Relaxed structures from a DFT study of an adlayer of acac on Mo(111)

They can include metastable forms and reference structures, such as a clean host or a free molecule. Learned potentials proposed many of the starting structures, and made any amorphous part.

A slab (C35H49Mo108O14), relaxed in rev-vdW-DF2 with the first 54 atoms held:
206
Lattice="13.3588 0 0 -6.6794 11.5691 0 0 0 30" pbc="T T F"
Mo 0 2.571 6
Mo 4.453 2.571 6
Mo 8.906 2.571 6
Mo -2.226 6.427 6
Mo 2.227 6.427 6
Mo 6.679 6.427 6
Mo -4.453 10.284 6
Mo 0 10.284 6
Mo 4.453 10.284 6
Mo 2.227 1.286 6.909
Mo 6.679 1.286 6.909
Mo 11.132 1.286 6.909
Mo 0 5.142 6.909
Mo 4.453 5.142 6.909
Mo 8.906 5.142 6.909
Mo -2.226 8.998 6.909
Mo 2.226 8.998 6.909
Mo 6.679 8.998 6.909
Mo 0 0 7.818
Mo 4.453 0 7.818
Mo 8.906 0 7.818
Mo -2.227 3.856 7.818
Mo 2.226 3.856 7.818
Mo 6.679 3.856 7.818
Mo -4.453 7.713 7.818
Mo 0 7.713 7.818
Mo 4.453 7.713 7.818
Mo 0 2.571 8.727
Mo 4.453 2.571 8.727
Mo 8.906 2.571 8.727
Mo -2.226 6.427 8.727
Mo 2.227 6.427 8.727
Mo 6.679 6.427 8.727
Mo -4.453 10.284 8.727
Mo 0 10.284 8.727
Mo 4.453 10.284 8.727
Mo 2.227 1.286 9.636
Mo 6.679 1.286 9.636
Mo 11.132 1.286 9.636
Mo 0 5.142 9.636
Mo 4.453 5.142 9.636
Mo 8.906 5.142 9.636
Mo -2.226 8.998 9.636
Mo 2.226 8.998 9.636
Mo 6.679 8.998 9.636
Mo 0 0 10.545
Mo 4.453 0 10.545
Mo 8.906 0 10.545
Mo -2.227 3.856 10.545
Mo 2.226 3.856 10.545
Mo 6.679 3.856 10.545
Mo -4.453 7.713 10.545
Mo 0 7.713 10.545
Mo 4.453 7.713 10.545
Mo -0.008 2.573 11.465
Mo 4.458 2.571 11.46
Mo 8.912 2.587 11.462
Mo -2.237 6.43 11.498
Mo 2.207 6.425 11.456
Mo 6.698 6.431 11.482
Mo -4.445 10.268 11.485
Mo -0.015 10.274 11.462
Mo 4.459 10.289 11.456
Mo 2.21 1.278 12.342
Mo 6.698 1.295 12.347
Mo 2.209 9 12.299
Mo 11.127 1.308 12.355
Mo -0.015 5.131 12.374
Mo 4.467 5.156 12.367
Mo 8.916 5.153 12.399
Mo -2.239 8.975 12.408
Mo 6.699 8.987 12.388
Mo 8.913 0.031 13.277
Mo 13.347 0.015 13.282
Mo 2.203 3.846 13.274
Mo -2.221 3.861 13.328
Mo 6.705 3.874 13.287
Mo -0.045 7.7 13.344
Mo 4.439 7.722 13.258
Mo -2.231 11.56 13.289
Mo -4.43 7.697 13.402
Mo 4.455 2.593 14.103
Mo 2.225 6.408 14.115
Mo -0.034 10.276 14.148
Mo 4.426 10.284 14.113
Mo 0.001 2.58 14.188
Mo 8.938 2.593 14.179
Mo -2.267 6.4 14.247
Mo 6.701 6.448 14.232
Mo -4.436 10.243 14.202
Mo 2.205 9.001 14.919
Mo 2.229 1.264 15.05
Mo 4.454 5.185 14.993
Mo 6.693 1.281 15.054
Mo 11.137 1.303 15.1
Mo 0.004 5.118 15.123
Mo 6.609 8.999 15.058
Mo 8.91 5.072 15.191
Mo -2.218 9.066 15.309
Mo 4.454 0.099 15.784
Mo 6.694 3.819 15.8
Mo 2.263 3.931 15.818
Mo 0.16 7.695 15.818
Mo 2.279 11.49 15.842
Mo 4.272 7.651 15.874
Mo 6.647 11.501 15.854
Mo -2.15 3.808 15.965
Mo 8.661 7.743 16.064
H 4.374 9.807 16.793
O -2.452 7.664 16.945
O 2.248 8.426 16.938
O 11.719 0.673 17.041
O 6.111 0.84 16.999
O 2.986 1.054 17.044
H 5.285 4.099 17.248
O 8.263 4.241 17.207
O 0.162 6.037 17.214
O -2.027 10.183 17.213
C 1.65 0.95 17.343
C 6.452 2.172 17.316
C 3.582 10.361 17.335
H 4.341 2.606 17.425
O -4.638 9.343 17.436
C 2.298 9.762 17.381
H 0.004 2.267 17.518
C 10.532 0.157 17.59
C 5.301 3.037 17.714
H 1.558 3.128 17.658
O 3.001 4.625 17.668
C -5.697 10.01 17.797
C 1.025 2.196 17.885
O -1.524 3.62 17.926
O 7.892 6.853 17.866
O 4.469 7.127 17.864
C -5.727 11.41 17.912
H 0.269 9.646 17.981
H -2.112 5.585 18.222
C -2.333 7.653 18.247
H 6.231 8.4 18.171
H 0.96 11.24 18.226
C 7.561 2.279 18.267
C 8.333 3.389 18.266
C 1.182 10.167 18.294
H 5.62 10.041 18.425
H 0.127 0.18 18.543
C 0.346 5.951 18.505
C 6.493 9.393 18.527
C -2.096 10.05 18.499
H 9.686 6.136 18.709
H 1.725 7.564 18.727
H 5.333 3.275 18.787
C -2.605 6.336 18.836
C 10.248 0.725 18.946
H 10.299 1.81 18.925
C 3.221 4.642 18.949
H 5.034 0.526 18.99
H 1.014 2.154 18.982
C -0.855 3.783 19.033
H 6.407 5.137 18.98
C -2.091 8.772 19.038
C 7.632 6.842 19.148
C 4.086 6.999 19.078
H 7.55 1.632 19.151
H 10.149 3.996 19.25
C 0.859 7.142 19.239
H 9.272 0.415 19.33
H 3.17 2.481 19.251
C 0.012 4.84 19.284
H 0.075 7.913 19.262
H 1.395 9.924 19.353
C -2.237 11.255 19.371
H -3.298 11.561 19.372
C 9.111 3.776 19.48
H 4.074 9.118 19.501
C 3.631 5.782 19.621
H -4.447 8.536 19.587
H 6.722 9.346 19.601
H 11.009 0.338 19.651
C 6.769 5.893 19.675
H -0.969 1.785 19.838
C 3.021 3.408 19.813
H 8.663 4.67 19.933
H -2.324 6.253 19.892
C 4.148 8.164 20.033
C 8.371 7.751 20.115
H -2.074 8.647 20.12
C -1.058 2.821 20.18
H 9.055 2.969 20.221
H 2.005 3.394 20.233
H 0.364 4.903 20.313
H 1.116 6.885 20.273
H -1.948 11.016 20.403
H 11.305 2.928 20.633
H 5.093 8.13 20.602
H 3.723 3.431 20.655
H 6.008 3.58 20.713
H 3.601 5.742 20.713
H 9.086 7.152 20.704
H 3.334 8.089 20.767
H 7.68 8.166 20.854
H -0.31 3.002 20.962
C 6.468 5.712 21.077
C 6.143 4.294 21.537
O 6.494 6.603 21.946
H 6.993 3.947 22.148
H 5.261 4.3 22.195

A slab (C35H49Mo108O14), relaxed in rev-vdW-DF2 with the first 54 atoms held:
206
Lattice="13.3588 0 0 -6.6794 11.5691 0 0 0 30" pbc="T T F"
Mo 0 2.571 6
Mo 4.453 2.571 6
Mo 8.906 2.571 6
Mo -2.226 6.427 6
Mo 2.227 6.427 6
Mo 6.679 6.427 6
Mo -4.453 10.284 6
Mo 0 10.284 6
Mo 4.453 10.284 6
Mo 2.227 1.286 6.909
Mo 6.679 1.286 6.909
Mo 11.132 1.286 6.909
Mo 0 5.142 6.909
Mo 4.453 5.142 6.909
Mo 8.906 5.142 6.909
Mo -2.226 8.998 6.909
Mo 2.226 8.998 6.909
Mo 6.679 8.998 6.909
Mo 0 0 7.818
Mo 4.453 0 7.818
Mo 8.906 0 7.818
Mo -2.227 3.856 7.818
Mo 2.226 3.856 7.818
Mo 6.679 3.856 7.818
Mo -4.453 7.713 7.818
Mo 0 7.713 7.818
Mo 4.453 7.713 7.818
Mo 0 2.571 8.727
Mo 4.453 2.571 8.727
Mo 8.906 2.571 8.727
Mo -2.226 6.427 8.727
Mo 2.227 6.427 8.727
Mo 6.679 6.427 8.727
Mo -4.453 10.284 8.727
Mo 0 10.284 8.727
Mo 4.453 10.284 8.727
Mo 2.227 1.286 9.636
Mo 6.679 1.286 9.636
Mo 11.132 1.286 9.636
Mo 0 5.142 9.636
Mo 4.453 5.142 9.636
Mo 8.906 5.142 9.636
Mo -2.226 8.998 9.636
Mo 2.226 8.998 9.636
Mo 6.679 8.998 9.636
Mo 0 0 10.545
Mo 4.453 0 10.545
Mo 8.906 0 10.545
Mo -2.227 3.856 10.545
Mo 2.226 3.856 10.545
Mo 6.679 3.856 10.545
Mo -4.453 7.713 10.545
Mo 0 7.713 10.545
Mo 4.453 7.713 10.545
Mo 0.005 2.573 11.46
Mo 4.455 2.561 11.48
Mo 8.901 2.582 11.464
Mo -2.227 6.438 11.48
Mo 2.218 6.419 11.458
Mo 6.689 6.425 11.463
Mo -4.443 10.275 11.479
Mo -0.019 10.292 11.477
Mo 4.449 10.284 11.454
Mo 11.121 1.31 12.344
Mo 2.203 9.005 12.315
Mo 2.225 1.264 12.367
Mo 6.69 1.29 12.37
Mo -0.006 5.134 12.37
Mo 4.469 5.147 12.374
Mo 8.92 5.158 12.387
Mo -2.217 9.002 12.392
Mo 6.691 8.977 12.371
Mo 6.644 11.56 13.25
Mo 8.901 0.032 13.29
Mo 2.227 3.835 13.305
Mo -2.227 3.878 13.31
Mo 6.69 3.867 13.294
Mo -4.443 7.702 13.329
Mo -0.018 7.719 13.312
Mo 4.452 7.71 13.259
Mo -2.232 11.566 13.391
Mo 4.479 2.563 14.146
Mo 2.234 6.413 14.118
Mo 4.427 10.268 14.111
Mo -0.011 2.594 14.163
Mo 8.916 2.581 14.176
Mo -2.232 6.446 14.228
Mo 6.677 6.447 14.188
Mo -4.426 10.246 14.197
Mo -0.034 10.326 14.22
Mo 2.202 8.977 14.935
Mo 2.127 1.216 15.066
Mo 6.721 1.323 15.138
Mo 11.147 1.334 15.072
Mo 0.028 5.139 15.096
Mo 4.437 5.187 15.061
Mo 6.667 8.964 15.071
Mo 8.945 5.153 15.152
Mo -2.23 8.991 15.168
Mo 13.311 0.008 15.762
Mo 2.25 3.805 15.781
Mo 6.75 3.897 15.813
Mo 0.089 7.731 15.79
Mo -2.113 3.852 15.895
Mo 4.371 7.692 15.851
Mo 8.853 7.653 15.936
Mo 2.369 11.471 15.857
Mo 4.395 0.142 16.076
O 3.192 1.764 16.854
O 2.582 8.437 16.945
H 4.668 9.935 16.864
O 11.785 0.867 17.055
O 6.122 1.058 17.106
O 7.033 9.845 17.096
O 8.338 4.42 17.206
O 3.243 4.999 17.233
O 0.191 6.183 17.211
O -2.929 8.304 17.155
C 2.591 9.767 17.341
C 3.822 10.451 17.338
C 6.539 2.373 17.389
H 5.556 4.385 17.399
C 1.306 0.473 17.485
C 10.63 0.273 17.579
C 2.789 0.625 17.579
H 4.487 2.967 17.586
O -1.231 3.691 17.718
O 7.861 7.349 17.73
O -1.671 10.489 17.722
C 5.476 3.324 17.847
O 4.883 7.417 17.824
H 0.54 9.611 17.807
H 1.071 11.283 17.771
H -2.139 5.858 17.901
C -6.1 10.855 17.901
H 0.881 1.313 18.073
C 1.39 10.25 18.066
C 7.684 2.458 18.295
C 8.462 3.56 18.265
C -2.476 7.88 18.317
C 3.285 4.955 18.547
C 0.39 6.106 18.507
H 9.602 6.194 18.457
H 1.989 3.224 18.631
C -2.712 6.46 18.626
H 1.922 7.572 18.716
H 10.266 1.948 18.839
C 10.204 0.865 18.891
H 5.568 3.545 18.921
C -0.643 3.841 18.859
C -1.499 10.05 18.895
C 3.214 0.604 19.029
H 6.75 5.46 18.991
C 4.406 7.175 18.984
C 7.721 7.329 19.023
H 9.185 0.583 19.158
H 4.222 1.01 19.166
H 7.7 1.809 19.174
H 10.353 4.086 19.192
C 1 7.265 19.216
H 0.305 8.111 19.187
C -1.843 8.719 19.209
H -4.598 9.204 19.198
H 1.542 10.276 19.158
C 6.574 10.821 19.222
H 5.753 11.538 19.235
H -0.726 1.772 19.324
C 2.726 3.751 19.251
C 0.029 4.997 19.256
C 3.817 5.947 19.349
C 9.303 3.93 19.447
H 6.165 9.828 19.401
H -3.492 11.14 19.401
H 3.541 3.056 19.479
H 6.224 0.246 19.611
H -2.409 6.205 19.646
C 7.081 6.265 19.645
H 4.208 9.228 19.565
H 10.844 0.513 19.719
H 2.505 1.178 19.651
C 8.351 8.422 19.846
C -0.711 2.722 19.857
H 8.924 4.854 19.903
C 4.411 8.256 20.035
C -0.869 10.879 20.001
H -6.092 11.097 20.031
H 9.227 3.138 20.203
H 2.262 4.029 20.204
H -1.601 8.323 20.196
H 0.33 5.022 20.303
H 1.202 7.019 20.266
H 3.641 5.818 20.419
H 0.149 2.751 20.54
H 11.731 2.782 20.465
H -4.197 7.993 20.456
H -0.079 10.306 20.509
H 5.38 8.297 20.558
H 7.649 8.829 20.579
H 6.4 3.975 20.769
H 3.645 8.059 20.797
H -1.625 11.113 20.767
C 6.883 6.112 21.063
C 6.393 4.749 21.55
H 5.371 4.848 21.949
O 7.074 6.999 21.919
H 7.032 4.429 22.386
